Relaxed crystal structures

La2InGa2 (Cmmm), relaxed in r2SCAN:
{"group": "Cmmm", "cell": {"a": 4.206, "b": 13.97, "c": 4.513}, "sites": [["La", "4i", 0, 0.1294, 0], ["In", "2c", 0.5, 0, 0.5], ["Ga", "4j", 0, 0.2985, 0.5]]}

La2Cu2Cd (Cmmm), relaxed in r2SCAN:
{"group": "Cmmm", "cell": {"a": 4.292, "b": 14.715, "c": 3.844}, "sites": [["La", "4i", 0, 0.1325, 0], ["Cu", "4j", 0, 0.296, 0.5], ["Cd", "2c", 0.5, 0, 0.5]]}

La2Cu2Hg (Cmmm), relaxed in r2SCAN:
{"group": "Cmmm", "cell": {"a": 4.266, "b": 14.573, "c": 3.854}, "sites": [["La", "4i", 0, 0.1304, 0], ["Cu", "4j", 0, 0.2949, 0.5], ["Hg", "2c", 0.5, 0, 0.5]]}

La2PbSi2 (Cmmm), relaxed in r2SCAN:
{"group": "Cmmm", "cell": {"a": 3.928, "b": 14.999, "c": 4.452}, "sites": [["La", "4i", 0, 0.1348, 0], ["Pb", "2c", 0.5, 0, 0.5], ["Si", "4j", 0, 0.2947, 0.5]]}

Tb2Cu2Cd (Cmmm), relaxed in r2SCAN:
{"group": "Cmmm", "cell": {"a": 4.131, "b": 14.127, "c": 3.635}, "sites": [["Tb", "4i", 0, 0.1329, 0], ["Cu", "4j", 0, 0.2984, 0.5], ["Cd", "2c", 0.5, 0, 0.5]]}

Y2Cu2Cd (Cmmm), relaxed in r2SCAN:
{"group": "Cmmm", "cell": {"a": 4.073, "b": 14.192, "c": 3.671}, "sites": [["Y", "4i", 0, 0.1318, 0], ["Cu", "4j", 0, 0.2983, 0.5], ["Cd", "2c", 0.5, 0, 0.5]]}
